Relaxed point defects in TlPO4 (I41/amd)

Each is one defect in a periodic cell, named by the atoms that it adds and removes. Nearby atoms may have rearranged, and its site needn't be the most stable one. Unless it was free, the lattice is the bulk crystal's, which may come from another functional.

One interstitial P atom (O48P13Tl12, charge +4, atomic moments summing to 0.9 μB), loosely relaxed in r2SCAN+rVV10:
73
Lattice="6.8968 -6.8968 0 3.4484 -3.4484 8.9641 -3.4484 -10.3452 2.988" pbc="T T T"
Tl -0.339 -2.181 0.562
P 3.391 -5.169 0.746
O 0.305 -4.197 1.186
O 3.17 -10.736 1.69
O 3.703 -6.317 1.735
O 3.194 -3.982 1.724
Tl 3.412 -8.53 2.226
P 0.027 -5.347 2.203
O 5.985 -8.646 2.617
O 1.05 -8.66 2.798
O 1.207 -5.592 3.149
O 5.762 -11.898 3.159
O -1.416 -8.954 3.327
O 0.92 -11.898 3.386
O -1.558 -11.425 3.468
P 7.133 -8.557 3.636
Tl 3.538 -11.995 3.658
Tl 3.375 -5.211 3.726
P 0.031 -8.606 3.88
O 3.303 -14.403 4.103
O 3.463 -16.874 4.245
O 3.469 -9.816 4.154
O 7.602 -9.847 4.214
O 3.5 -7.454 4.229
P -1.786 -10.187 4.581
O 6.773 -7.557 4.751
O -0.131 -9.925 4.868
O 0.077 -7.461 4.855
P 3.301 -15.494 5.146
Tl 6.956 -11.877 5.157
P 3.494 -8.665 5.188
Tl 0.395 -12.314 5.426
O 2.526 -12.268 5.618
O 4.827 -11.929 5.645
O 4.744 -15.813 5.736
O 2.153 -5.197 5.656
O 4.525 -5.153 5.683
O -1.955 -11.366 5.769
O 2.256 -15.453 6.186
O 2.286 -8.728 6.153
O 4.682 -8.738 6.168
P 3.678 -12.111 6.651
P 3.336 -5.163 6.656
Tl 6.852 -8.46 6.757
Tl 0.2 -8.403 6.902
O 6.963 -10.716 7.175
O 0.134 -13.232 7.347
O 6.761 -13.105 7.269
O 0.403 -10.809 7.303
O 3.307 -6.45 7.547
O 3.788 -13.317 7.581
O 3.427 -10.934 7.606
O 3.285 -4.018 7.675
O 6.212 -6.254 7.806
P 6.804 -11.885 8.182
Tl 3.495 -8.789 8.178
P 0.144 -11.968 8.262
Tl 3.404 -15.542 8.369
O 5.816 -15.618 8.664
O 8.005 -8.385 8.689
O 5.674 -8.888 8.763
O 1.306 -8.284 8.907
O 5.748 -18.755 9.106
O 7.965 -11.937 9.215
O 5.634 -11.752 9.188
O 1.254 -12.12 9.364
Tl 3.494 -12.125 9.6
P 6.912 -15.386 9.74
O 3.172 -9.997 10.249
O 3.289 -14.199 10.375
O 6.954 -16.584 10.731
Tl 6.729 -18.943 11.093
P 3.144 -15.297 11.416

O in place of one Tl atom (O49P12Tl11, charge +1, atomic moments summing to 1.7 μB), loosely relaxed in r2SCAN+rVV10:
72
Lattice="6.8968 -6.8968 0 3.4484 -3.4484 8.9641 -3.4484 -10.3452 2.988" pbc="T T T"
Tl -0.084 -1.758 0.728
P 3.479 -5.183 0.797
O 0.032 -4.037 1.278
O 3.397 -6.367 1.795
O 3.476 -3.994 1.804
Tl 3.438 -8.562 2.181
P 0.057 -5.244 2.265
O -1.114 -8.69 2.737
O 1.272 -8.718 2.747
O 5.635 -8.598 2.731
O 1.127 -1.822 2.697
O 2.579 -12.038 2.924
O 1.256 -12.472 3.199
O -1.085 -12.248 3.221
O 5.725 -12.232 3.169
O 1.244 -5.184 3.256
P 0.076 -8.738 3.724
P 6.84 -8.653 3.705
Tl 3.435 -5.112 3.791
O 3.544 -16.815 4.293
O 3.492 -14.394 4.253
O 3.394 -7.494 4.306
O 3.469 -9.798 4.366
O 0.06 -9.957 4.657
O 6.815 -9.85 4.663
O 0.088 -7.554 4.723
O 6.911 -7.461 4.67
Tl 6.719 -12.13 5.137
P 3.464 -15.588 5.223
Tl -0.089 -12.116 5.311
P 3.435 -8.607 5.367
O 4.647 -5.268 5.729
O 4.489 -12.431 5.813
O 2.119 -11.955 5.804
O 2.246 -5.089 5.788
O 2.245 -15.588 6.178
O 4.646 -15.533 6.239
O 2.243 -8.651 6.324
O 4.642 -8.53 6.299
P 3.297 -12.131 6.736
Tl 6.912 -8.693 6.717
Tl -0.022 -8.624 6.712
P 3.461 -5.124 6.734
O 6.629 -10.884 7.066
O 6.979 -13.237 7.192
O -0.193 -10.803 7.272
O 0.015 -13.181 7.382
O 3.544 -10.895 7.618
O 3.403 -6.315 7.744
O 3.635 -3.915 7.667
O 3.144 -13.272 7.799
P 6.861 -12.004 8.126
Tl 3.451 -15.538 8.161
P -0.055 -11.945 8.301
Tl 3.484 -8.627 8.298
O 5.737 -15.22 8.716
O 1.201 -8.92 8.826
O 8.135 -8.67 8.823
O 5.758 -8.585 8.755
O 8.084 -11.721 8.995
O 5.69 -12.085 9.13
O 5.676 -18.879 9.32
O 1.142 -11.789 9.273
P 6.961 -15.232 9.649
Tl 3.448 -12.078 9.71
O 3.468 -16.764 10.1
O 3.622 -9.873 10.216
O 3.588 -14.365 10.321
O 7.346 -13.981 10.356
O 6.589 -16.332 10.826
P 3.447 -15.629 11.128
Tl 6.942 -18.912 11.293

O in place of one Tl atom (O49P12Tl11, charge -1), loosely relaxed in r2SCAN+rVV10:
72
Lattice="6.8968 -6.8968 0 3.4484 -3.4484 8.9641 -3.4484 -10.3452 2.988" pbc="T T T"
P 3.479 -5.187 0.791
Tl -0.058 -1.809 0.763
O -0.032 -4.031 1.217
O 3.797 -10.677 1.579
O 3.316 -6.379 1.748
O 3.596 -3.992 1.78
P 0.033 -5.221 2.226
Tl 3.443 -8.646 2.32
O 1.485 -11.587 2.72
O 1.218 -8.68 2.723
O -1.146 -8.58 2.738
O 5.711 -8.573 2.782
O 1.208 -1.894 2.78
O 2.45 -12.619 3.007
O 5.698 -12.26 3.102
O 1.204 -5.078 3.219
O -0.921 -12.186 3.311
P 0.04 -8.639 3.717
P 6.908 -8.664 3.751
Tl 3.392 -5.158 3.781
O 3.48 -14.516 4.238
O 3.662 -16.921 4.314
O 3.533 -9.767 4.345
O 3.33 -7.36 4.303
O 6.811 -9.853 4.729
O 0.003 -9.841 4.684
O 0.1 -7.451 4.709
O 6.996 -7.468 4.726
P 3.502 -15.684 5.221
Tl 6.606 -12.09 5.158
Tl 0.035 -12.071 5.34
P 3.446 -8.571 5.263
O 2.16 -11.999 5.685
O 4.632 -5.283 5.734
O 2.229 -5.045 5.823
O 4.602 -12.442 5.916
O 2.269 -15.743 6.15
O 4.668 -15.561 6.25
O 2.261 -8.611 6.292
O 4.643 -8.435 6.255
P 3.325 -12.14 6.647
Tl 6.878 -8.674 6.747
Tl 0.012 -8.593 6.721
P 3.452 -5.126 6.736
O 6.714 -10.895 7.187
O 7.084 -13.261 7.258
O -0.188 -10.824 7.304
O 0.06 -13.216 7.381
O 3.443 -10.914 7.619
O 3.084 -13.277 7.723
O 3.629 -3.933 7.695
O 3.419 -6.312 7.755
Tl 3.41 -15.494 8.148
P 6.887 -12.056 8.202
Tl 3.464 -8.668 8.22
P -0.061 -11.993 8.305
O 5.687 -15.185 8.754
O 1.14 -8.905 8.825
O 8.124 -8.754 8.795
O 5.753 -8.476 8.753
O 5.688 -12.175 9.165
O 8.069 -11.829 9.165
O 5.652 -18.987 9.292
O 1.122 -11.819 9.293
Tl 3.441 -12.043 9.644
P 6.898 -15.283 9.695
O 3.613 -16.701 10.205
O 3.158 -14.293 10.199
O 3.661 -9.841 10.177
O 6.488 -16.528 10.711
P 3.467 -15.479 11.089
Tl 6.937 -18.984 11.283

O in place of one Tl atom (O49P12Tl11, charge -3), loosely relaxed in r2SCAN+rVV10:
72
Lattice="6.8968 -6.8968 0 3.4484 -3.4484 8.9641 -3.4484 -10.3452 2.988" pbc="T T T"
Tl -0.045 -1.653 0.744
P 3.424 -5.233 0.799
O 0.126 -3.929 1.331
O 3.514 -10.862 1.68
O 3.451 -6.428 1.763
O 3.429 -4.022 1.768
Tl 3.449 -8.767 2.271
P 0.088 -5.152 2.275
O 5.745 -8.625 2.746
O -1.197 -8.698 2.766
O 1.192 -8.578 2.752
O 1.236 -1.63 2.77
O 1.224 -12.318 3.07
O 5.76 -12.077 3.193
O -1.112 -11.992 3.308
O 1.269 -5.225 3.264
P 0.01 -8.663 3.733
P 6.935 -8.612 3.737
Tl 3.441 -5.184 3.807
O 3.407 -16.709 4.273
O 3.44 -9.749 4.265
O 3.638 -7.346 4.282
O 3.635 -14.295 4.471
O 0.09 -9.871 4.692
O 6.968 -9.824 4.679
O -0.05 -7.484 4.729
O 6.863 -7.439 4.742
Tl 6.637 -12.091 5.197
P 3.497 -8.563 5.218
P 3.506 -15.569 5.29
Tl 0.055 -12.106 5.312
O 2.139 -12.234 5.812
O 4.602 -5.076 5.781
O 4.579 -11.795 5.894
O 2.184 -5.263 5.861
O 2.272 -8.463 6.145
O 4.7 -15.718 6.275
O 2.302 -15.531 6.277
O 4.652 -8.647 6.263
P 3.344 -12.035 6.703
Tl 0.041 -8.623 6.735
Tl 6.897 -8.65 6.745
P 3.405 -5.138 6.775
O 6.704 -13.189 7.197
O 6.906 -10.821 7.241
O -0.234 -13.303 7.313
O 0.074 -10.924 7.332
O 3.498 -13.232 7.718
O 3.135 -10.849 7.726
O 3.371 -3.948 7.75
O 3.563 -6.338 7.77
Tl 3.497 -15.473 8.218
P 6.805 -12.016 8.205
Tl 3.402 -8.6 8.23
P -0.031 -12.125 8.303
O 1.212 -8.192 8.562
O 5.772 -15.605 8.744
O 5.681 -8.659 8.784
O 8.063 -8.677 8.788
O 1.161 -12.359 9.217
O 8.008 -12.094 9.17
O 5.617 -11.966 9.181
O 5.686 -18.86 9.292
P 7.01 -15.477 9.708
Tl 3.341 -11.999 9.694
O 7.654 -16.804 10.121
O 3.177 -16.752 10.202
O 3.484 -14.358 10.236
O 3.559 -9.773 10.219
O 5.705 -16.415 11.233
P 3.362 -15.578 11.151
Tl 6.817 -18.432 11.352

O in place of one Tl atom (O49P12Tl11, charge -2, atomic moments summing to 0.9 μB), loosely relaxed in r2SCAN+rVV10:
72
Lattice="6.8968 -6.8968 0 3.4484 -3.4484 8.9641 -3.4484 -10.3452 2.988" pbc="T T T"
P 3.477 -5.157 0.769
Tl -0.083 -1.715 0.752
O 0.193 -3.936 1.282
O 3.355 -10.965 1.685
O 3.551 -6.372 1.694
O 3.384 -3.954 1.74
P 0.095 -5.141 2.248
Tl 3.453 -8.823 2.279
O -1.163 -8.752 2.747
O 2.189 -12.685 2.782
O 5.746 -8.694 2.781
O 1.209 -8.553 2.758
O 1.238 -1.621 2.797
O 1.07 -12.109 3.239
O 5.769 -11.999 3.158
O -1.247 -11.915 3.233
O 1.281 -5.251 3.226
P 0.024 -8.656 3.73
P 6.939 -8.622 3.76
Tl 3.451 -5.198 3.77
O 3.625 -7.37 4.246
O 3.369 -16.783 4.279
O 3.643 -14.376 4.333
O 3.377 -9.77 4.273
O 0.104 -9.855 4.705
O 7.01 -9.827 4.721
O -0.077 -7.467 4.708
O 6.847 -7.438 4.756
P 3.496 -15.588 5.241
Tl 6.658 -12.093 5.178
P 3.465 -8.566 5.206
Tl 0.03 -12.077 5.365
O 2.161 -12.282 5.8
O 2.19 -5.282 5.807
O 4.612 -5.067 5.79
O 4.613 -11.792 5.888
O 4.689 -15.725 6.231
O 2.301 -15.498 6.233
O 4.639 -8.649 6.233
O 2.256 -8.433 6.154
P 3.364 -12.048 6.68
Tl 6.897 -8.663 6.739
Tl 0.041 -8.609 6.721
P 3.389 -5.143 6.749
O 6.713 -13.214 7.204
O -0.217 -13.3 7.33
O 6.997 -10.845 7.287
O 0.119 -10.908 7.354
O 3.539 -13.231 7.713
O 3.139 -10.862 7.702
O 3.541 -6.338 7.745
O 3.305 -3.948 7.723
Tl 3.502 -15.468 8.188
P 6.826 -12.05 8.218
Tl 3.454 -8.613 8.198
P -0.014 -12.118 8.305
O 1.243 -8.278 8.617
O 5.774 -15.673 8.719
O 5.742 -8.653 8.728
O 8.123 -8.471 8.766
O 1.178 -12.355 9.238
O 8.008 -12.205 9.215
O 5.642 -11.957 9.196
O 5.699 -18.854 9.29
P 7.024 -15.54 9.665
Tl 3.394 -11.978 9.678
O 3.277 -16.711 10.243
O 3.501 -14.299 10.218
O 3.523 -9.763 10.189
O 7.462 -16.843 10.283
P 3.248 -15.488 11.125
Tl 6.924 -18.747 11.286

O in place of one P atom (O49P11Tl12, charge +1), loosely relaxed in r2SCAN+rVV10:
72
Lattice="6.8968 -6.8968 0 3.4484 -3.4484 8.9641 -3.4484 -10.3452 2.988" pbc="T T T"
Tl 0.023 -1.883 0.729
P 3.408 -5.175 0.78
O 0.106 -4.063 1.256
O 3.272 -10.849 1.672
O 3.485 -6.349 1.799
O 3.285 -3.981 1.759
Tl 3.446 -8.605 2.234
P -0.074 -5.228 2.255
O 5.711 -8.718 2.713
O 1.194 -1.605 2.698
O -1.199 -8.85 2.821
O 1.184 -8.542 2.802
O 1.18 -12.178 3.244
O -1.198 -12.019 3.211
O 5.622 -11.945 3.193
O 1.087 -5.318 3.285
Tl 3.401 -12.035 3.705
P 6.904 -8.585 3.694
P -0.01 -8.675 3.775
Tl 3.293 -5.18 3.764
O 3.585 -14.198 3.949
O 3.406 -9.818 4.227
O 3.599 -7.427 4.275
O 3.045 -16.635 4.44
O 6.81 -7.368 4.642
O 7.01 -9.764 4.683
O 0.147 -9.849 4.78
O -0.136 -7.473 4.757
Tl 6.829 -12.042 5.243
P 3.533 -8.639 5.221
O 3.353 -15.62 5.295
Tl 0.013 -12.085 5.256
O 4.643 -5.041 5.71
O 2.251 -12.223 5.785
O 4.634 -11.987 5.76
O 2.249 -5.214 5.797
O 4.511 -15.78 6.008
O 2.322 -15.232 6.151
O 4.727 -8.76 6.185
O 2.354 -8.564 6.224
P 3.453 -12.106 6.739
Tl 0.164 -8.595 6.713
Tl 6.931 -8.618 6.727
P 3.478 -5.158 6.733
O 6.822 -13.231 7.239
O 6.981 -10.846 7.227
O -0.104 -13.269 7.25
O 0.093 -10.876 7.294
O 3.58 -13.294 7.728
O 3.342 -10.918 7.726
O 3.592 -6.391 7.655
O 3.422 -3.993 7.775
Tl 3.459 -15.505 8.227
P 0.007 -12.085 8.245
P 6.908 -12.035 8.215
Tl 3.493 -8.701 8.224
O 5.725 -15.539 8.577
O 1.222 -8.438 8.73
O 5.673 -8.745 8.759
O 8.05 -8.551 8.782
O 5.709 -18.917 9.234
O 1.195 -12.212 9.224
O 8.113 -12.104 9.182
O 5.719 -11.943 9.201
P 6.876 -15.467 9.646
Tl 3.451 -12.115 9.746
O 3.388 -16.732 10.22
O 3.562 -14.353 10.239
O 3.288 -9.886 10.277
O 6.919 -16.713 10.526
Tl 6.892 -18.961 11.234
P 3.451 -15.546 11.215

O in place of one P atom (O49P11Tl12, charge -1), loosely relaxed in r2SCAN+rVV10:
72
Lattice="6.8968 -6.8968 0 3.4484 -3.4484 8.9641 -3.4484 -10.3452 2.988" pbc="T T T"
Tl -0.004 -1.838 0.725
P 3.395 -5.165 0.755
O 0.126 -4.028 1.304
O 6.314 -6.372 1.394
O 3.428 -6.359 1.738
O 3.38 -3.972 1.743
O 3.66 -10.836 1.85
Tl 3.423 -8.607 2.236
P 0.038 -5.231 2.264
O 5.678 -8.783 2.722
O 1.18 -8.599 2.722
O 1.153 -1.606 2.709
O -1.206 -8.823 2.775
O 1.195 -12.141 3.143
O -1.201 -12.055 3.223
O 1.227 -5.328 3.241
O 5.763 -12.028 3.256
Tl 3.465 -12.065 3.721
P -0.005 -8.687 3.729
P 6.868 -8.677 3.705
Tl 3.374 -5.172 3.766
O 3.436 -14.141 3.923
O 3.52 -7.446 4.245
O 3.331 -9.84 4.278
O 7.024 -9.882 4.644
O 0.125 -9.875 4.691
O -0.082 -7.472 4.663
O 6.709 -7.517 4.707
O 3.149 -15.76 5.224
Tl 0.002 -12.053 5.231
Tl 6.857 -12.105 5.226
P 3.41 -8.638 5.228
O 4.65 -5.069 5.712
O 2.21 -12.187 5.769
O 4.611 -11.946 5.791
O 2.247 -5.171 5.806
O 2.245 -15.617 6.2
O 4.6 -8.723 6.214
O 2.21 -8.513 6.175
O 4.855 -15.868 6.546
P 3.402 -12.072 6.729
Tl -0.01 -8.6 6.749
Tl 6.873 -8.612 6.706
P 3.481 -5.129 6.735
O -0.15 -13.264 7.226
O 6.827 -13.17 7.193
O 6.926 -10.793 7.24
O 0.151 -10.886 7.304
O 3.49 -13.26 7.706
O 3.286 -10.88 7.72
O 3.567 -6.36 7.671
O 3.434 -3.962 7.767
Tl 3.621 -15.531 8.197
P -0.006 -12.092 8.233
P 6.881 -11.994 8.198
Tl 3.44 -8.656 8.214
O 1.279 -8.222 8.619
O 8.018 -8.585 8.731
O 5.639 -8.651 8.755
O 5.781 -15.369 8.986
O 5.691 -18.871 9.206
O 1.166 -12.284 9.212
O 8.084 -12.062 9.163
O 5.687 -11.993 9.175
P 7.098 -15.397 9.715
Tl 3.398 -12.108 9.713
O 3.344 -16.73 10.19
O 3.437 -14.351 10.198
O 3.4 -9.862 10.25
O 7.4 -16.695 10.413
Tl 6.892 -18.821 11.212
P 3.426 -15.541 11.18

O in place of one P atom (O49P11Tl12, charge -3), relaxed in r2SCAN+rVV10:
72
Lattice="6.8968 -6.8968 0 3.4484 -3.4484 8.9641 -3.4484 -10.3452 2.988" pbc="T T T"
P 3.331 -5.134 0.704
Tl -0.002 -1.777 0.73
O 6.2 -6.612 1.137
O -0.046 -4.009 1.279
O 3.183 -6.379 1.57
O 3.521 -3.978 1.716
O 3.766 -10.819 1.833
Tl 3.477 -8.595 2.243
P 0.081 -5.19 2.262
O 1.218 -8.801 2.727
O 1.252 -1.826 2.739
O -1.178 -8.65 2.808
O 5.741 -8.771 2.877
O 1.195 -11.96 3.093
O -1.18 -12.14 3.174
O 1.301 -5.088 3.183
O 5.823 -12.12 3.289
O 5.503 -6.036 3.341
Tl 3.493 -12.116 3.702
P 0.044 -8.679 3.737
Tl 3.503 -5.137 3.731
P 6.984 -8.735 3.757
O 3.222 -14.112 4.08
O 3.313 -7.475 4.216
O 3.518 -9.87 4.266
O 0.19 -7.449 4.63
O -0.028 -9.861 4.724
O 7.098 -7.546 4.727
O 7.015 -9.92 4.755
Tl 0.046 -12.062 5.213
Tl 6.894 -12.118 5.242
P 3.432 -8.662 5.205
O 3.051 -16.272 5.311
O 2.201 -11.844 5.74
O 2.27 -5.078 5.735
O 4.615 -12.07 5.84
O 4.682 -5.237 5.77
O 4.648 -8.546 6.147
O 2.245 -8.714 6.183
O 4.852 -15.195 6.428
P 3.371 -12.031 6.723
Tl 6.907 -8.581 6.7
P 3.471 -5.118 6.714
Tl -0.051 -8.594 6.766
O 7.003 -13.135 7.175
O 0.027 -13.213 7.266
O 6.685 -10.763 7.348
O 0.03 -10.835 7.367
O 3.159 -13.235 7.639
O 3.368 -6.334 7.681
O 3.507 -3.916 7.66
O 3.453 -10.858 7.755
Tl 3.594 -15.513 8.058
P 6.805 -12.009 8.219
Tl 3.423 -8.622 8.193
P 0.032 -12.051 8.297
O 1.248 -8.317 8.599
O 7.94 -8.628 8.661
O 5.576 -8.361 8.726
O 5.748 -15.313 9.042
O 5.607 -12.247 9.148
O 7.991 -12.001 9.21
O 5.742 -18.982 9.279
O 1.211 -12.106 9.274
P 7.076 -15.394 9.728
Tl 3.393 -12.105 9.719
O 3.483 -16.677 10.134
O 3.306 -14.31 10.148
O 3.542 -9.845 10.279
O 7.342 -16.68 10.457
P 3.434 -15.492 11.121
Tl 6.856 -18.807 11.379

O in place of one P atom (O49P11Tl12, charge -2, atomic moments summing to 0.9 μB), loosely relaxed in r2SCAN+rVV10:
72
Lattice="6.8968 -6.8968 0 3.4484 -3.4484 8.9641 -3.4484 -10.3452 2.988" pbc="T T T"
P 3.363 -5.118 0.745
Tl -0.007 -1.789 0.734
O 6.162 -6.515 1.231
O 0.125 -3.998 1.311
O 3.382 -6.343 1.667
O 3.367 -3.947 1.762
O 3.678 -10.821 1.858
Tl 3.444 -8.593 2.238
P 0.067 -5.212 2.259
O 1.197 -8.613 2.701
O 1.182 -1.624 2.714
O -1.19 -8.823 2.794
O 5.699 -8.822 2.811
O 1.185 -12.133 3.113
O -1.207 -12.018 3.195
O 1.264 -5.321 3.216
O 5.796 -12.024 3.258
O 5.579 -5.763 3.301
Tl 3.469 -12.087 3.704
P 0.023 -8.686 3.726
P 6.924 -8.731 3.734
Tl 3.406 -5.151 3.764
O 3.499 -14.114 3.998
O 3.47 -7.472 4.223
O 3.309 -9.868 4.289
O -0.015 -7.462 4.644
O 0.165 -9.871 4.691
O 7.108 -9.939 4.656
O 6.842 -7.576 4.759
O 2.965 -15.995 5.217
Tl 6.853 -12.121 5.224
Tl 0.01 -12.039 5.226
P 3.405 -8.66 5.22
O 4.636 -5.089 5.735
O 2.201 -12.142 5.762
O 4.617 -11.912 5.816
O 2.233 -5.215 5.783
O 4.612 -8.713 6.181
O 2.22 -8.526 6.192
O 4.875 -15.699 6.46
P 3.393 -12.053 6.724
Tl 6.898 -8.588 6.727
P 3.455 -5.131 6.732
Tl -0.013 -8.594 6.762
O 6.829 -13.137 7.188
O -0.136 -13.251 7.262
O 0.157 -10.877 7.33
O 6.947 -10.754 7.292
O 3.443 -13.256 7.68
O 3.279 -10.865 7.725
O 3.531 -6.351 7.695
O 3.381 -3.95 7.723
Tl 3.648 -15.537 8.13
P 6.863 -11.974 8.21
Tl 3.431 -8.636 8.208
P 0.018 -12.08 8.268
O 1.276 -8.178 8.615
O 5.611 -8.57 8.736
O 7.983 -8.475 8.721
O 5.78 -15.361 9.02
O 1.193 -12.271 9.238
O 8.05 -12.095 9.195
O 5.655 -11.992 9.16
O 5.726 -18.855 9.253
P 7.109 -15.377 9.719
Tl 3.392 -12.098 9.709
O 3.324 -16.687 10.15
O 3.443 -14.319 10.173
O 3.422 -9.839 10.239
O 7.445 -16.677 10.389
P 3.418 -15.508 11.148
Tl 6.89 -18.772 11.282

O in place of one P atom (O49P11Tl12, charge +2, atomic moments summing to 0.8 μB), loosely relaxed in r2SCAN+rVV10:
72
Lattice="6.8968 -6.8968 0 3.4484 -3.4484 8.9641 -3.4484 -10.3452 2.988" pbc="T T T"
Tl -0.028 -1.887 0.729
P 3.46 -5.153 0.875
O -0.087 -4.077 1.219
O 3.474 -10.818 1.675
O 3.28 -6.347 1.828
O 3.491 -3.965 1.851
P -0.071 -5.254 2.226
Tl 3.466 -8.567 2.254
O 5.731 -8.575 2.704
O 1.207 -1.891 2.731
O 1.239 -8.754 2.816
O -1.133 -8.497 2.775
O 5.599 -12.238 3.139
O -1.217 -12.213 3.223
O 1.155 -11.96 3.235
O 1.067 -5.122 3.271
Tl 3.382 -11.912 3.679
P 6.916 -8.643 3.706
O 2.835 -14.194 3.766
P 0.041 -8.618 3.771
Tl 3.238 -5.119 3.826
O 3.801 -16.72 4.346
O 3.672 -9.765 4.26
O 3.415 -7.385 4.304
O 7.028 -7.416 4.641
O 6.803 -9.804 4.717
O -0.105 -9.799 4.762
O 0.127 -7.421 4.757
Tl 6.789 -12.052 5.241
Tl -0.025 -12.031 5.252
P 3.534 -8.589 5.253
O 3.439 -15.834 5.352
O 4.561 -12.322 5.658
O 2.203 -11.969 5.733
O 4.616 -5.204 5.699
O 2.215 -5.005 5.843
O 2.319 -16.105 6.074
O 4.479 -15.368 6.13
O 2.342 -8.759 6.222
O 4.718 -8.487 6.246
P 3.403 -12.145 6.685
Tl 0.145 -8.596 6.721
Tl 6.946 -8.603 6.724
P 3.458 -5.153 6.745
O 6.946 -13.205 7.235
O 6.762 -10.811 7.246
O 0.045 -13.234 7.269
O -0.148 -10.84 7.28
O 3.264 -13.339 7.658
O 3.606 -10.963 7.658
O 3.393 -6.387 7.669
O 3.605 -3.992 7.774
P -0.02 -12.038 8.235
P 6.883 -12.012 8.217
Tl 3.521 -8.711 8.208
Tl 3.423 -15.528 8.25
O 5.691 -15.348 8.622
O 1.198 -8.658 8.728
O 5.827 -8.532 8.748
O 8.221 -8.663 8.998
O 5.709 -12.112 9.223
O 1.215 -11.949 9.172
O 8.091 -11.897 9.171
O 5.713 -19.052 9.267
P 6.856 -15.463 9.657
Tl 3.497 -12.119 9.702
O 3.555 -16.713 10.224
O 3.314 -14.329 10.245
O 3.565 -9.888 10.212
O 6.721 -16.687 10.573
Tl 7.059 -19.012 11.161
P 3.42 -15.526 11.22

Tl in place of one O atom (O47P12Tl13, charge +3), loosely relaxed in r2SCAN+rVV10:
72
Lattice="6.8968 -6.8968 0 3.4484 -3.4484 8.9641 -3.4484 -10.3452 2.988" pbc="T T T"
P 3.422 -5.113 0.718
Tl 0.159 -2.108 0.674
O 0.183 -4.194 1.198
O 3.357 -10.91 1.643
Tl 6.046 -6.569 1.623
O 3.625 -6.309 1.727
O 3.229 -3.92 1.653
Tl 3.308 -8.634 2.213
P -0.005 -5.347 2.231
O 1.202 -1.686 2.709
O 5.704 -8.823 2.816
O 1.027 -8.588 2.829
O -1.367 -8.817 2.86
O 1.232 -12.066 3.206
O 5.724 -12.002 3.188
O -1.158 -11.849 3.199
O 1.193 -5.484 3.19
Tl 3.504 -11.891 3.621
P 6.946 -8.785 3.726
P -0.164 -8.638 3.811
Tl 3.322 -5.082 3.751
O 3.335 -9.658 4.129
O 3.617 -7.291 4.246
O 3.659 -14.02 4.491
O 7.143 -9.972 4.667
O -0.051 -9.791 4.835
O 6.859 -7.607 4.751
O -0.259 -7.427 4.756
Tl 6.93 -12.143 5.239
Tl 0.036 -12.015 5.203
P 3.474 -8.505 5.18
O 2.3 -11.727 5.621
O 4.741 -11.534 5.643
O 2.272 -5.183 5.771
O 4.673 -5.033 5.752
P 3.513 -14.479 5.911
O 2.164 -15.154 6.213
O 4.651 -8.714 6.162
O 2.273 -8.487 6.151
O 4.55 -15.507 6.388
P 3.526 -11.775 6.514
Tl 6.928 -8.775 6.723
P 3.483 -5.138 6.732
Tl 0.032 -8.632 6.771
O 3.635 -13.308 7.006
O -0.013 -13.245 7.129
O 6.764 -13.288 7.268
O 0.157 -10.878 7.265
O 7.022 -10.918 7.277
O 3.567 -6.413 7.624
O 3.447 -10.992 7.803
O 3.402 -4 7.777
P 0.08 -12.104 8.176
Tl 3.45 -8.718 8.159
P 6.899 -12.103 8.25
Tl 3.43 -15.855 8.365
O 5.718 -15.749 8.746
O 5.725 -8.807 8.691
O 1.222 -8.576 8.713
O 8.128 -8.476 8.767
O 1.291 -12.28 9.119
O 5.78 -18.964 9.166
O 8.081 -12.178 9.246
O 5.67 -12.019 9.218
P 6.922 -15.594 9.685
Tl 3.428 -12.147 9.779
O 3.576 -14.37 10.116
O 3.269 -9.969 10.227
O 3.354 -16.776 10.359
O 7.058 -16.749 10.708
Tl 6.93 -18.922 11.104
P 3.483 -15.487 11.21

Tl in place of one O atom (O47P12Tl13, charge +5), loosely relaxed in r2SCAN+rVV10:
72
Lattice="6.8968 -6.8968 0 3.4484 -3.4484 8.9641 -3.4484 -10.3452 2.988" pbc="T T T"
O 4.803 -5.325 0.141
Tl 0.527 -2.201 0.646
P 3.358 -5.067 0.776
O 0.265 -4.23 1.239
O 3.663 -10.877 1.602
Tl 5.37 -6.909 1.618
O 3.21 -6.306 1.729
O 3.269 -3.852 1.669
Tl 2.942 -8.851 2.234
P 0.057 -5.378 2.261
O 1.214 -1.521 2.61
O 5.714 -8.67 2.72
O 0.851 -8.566 2.838
O -1.506 -8.91 2.942
O 5.761 -12.072 3.188
O -0.901 -11.851 3.188
O 1.469 -11.916 3.198
O 1.202 -5.488 3.304
Tl 3.631 -11.919 3.616
P 6.982 -8.67 3.657
P -0.305 -8.64 3.866
Tl 3.315 -5.067 3.87
O 3.407 -9.636 4.12
O 3.684 -7.25 4.252
O 3.496 -14.16 4.375
O 7.081 -9.928 4.481
O 6.894 -7.538 4.707
O -0.405 -7.413 4.777
O -0.073 -9.774 4.884
Tl 0.114 -11.961 5.244
P 3.49 -8.46 5.168
Tl 6.96 -12.131 5.26
O 4.675 -11.796 5.639
O 2.246 -11.56 5.652
P 3.368 -14.66 5.783
O 4.768 -4.934 5.841
O 2.33 -5.007 5.906
O 2.073 -15.493 5.999
O 2.282 -8.425 6.11
O 4.647 -8.767 6.167
O 4.481 -15.538 6.35
P 3.433 -11.907 6.512
Tl 6.886 -8.738 6.63
Tl 0.063 -8.595 6.753
P 3.57 -5.049 6.82
O 3.262 -13.476 6.881
O -0.059 -13.233 7.142
O 6.853 -10.855 7.235
O 6.921 -13.238 7.275
O -0.08 -10.862 7.332
O 3.652 -6.39 7.631
O 3.504 -11.162 7.828
O 3.528 -3.975 7.969
Tl 3.486 -8.793 8.142
P -0.05 -12.102 8.208
P 6.921 -12.033 8.233
Tl 3.558 -15.795 8.376
O 5.82 -8.54 8.571
O 5.836 -15.543 8.702
O 1.34 -8.679 8.653
O 1.17 -12.21 9.146
O 5.672 -19.067 9.246
O 5.682 -12.072 9.201
O 8.139 -11.988 9.186
P 7.054 -15.555 9.644
Tl 3.269 -12.172 9.794
O 3.736 -14.324 10.102
O 3.398 -9.993 10.226
O 3.712 -16.755 10.368
O 7.052 -16.721 10.65
Tl 6.883 -18.833 11.139
P 3.744 -15.451 11.198
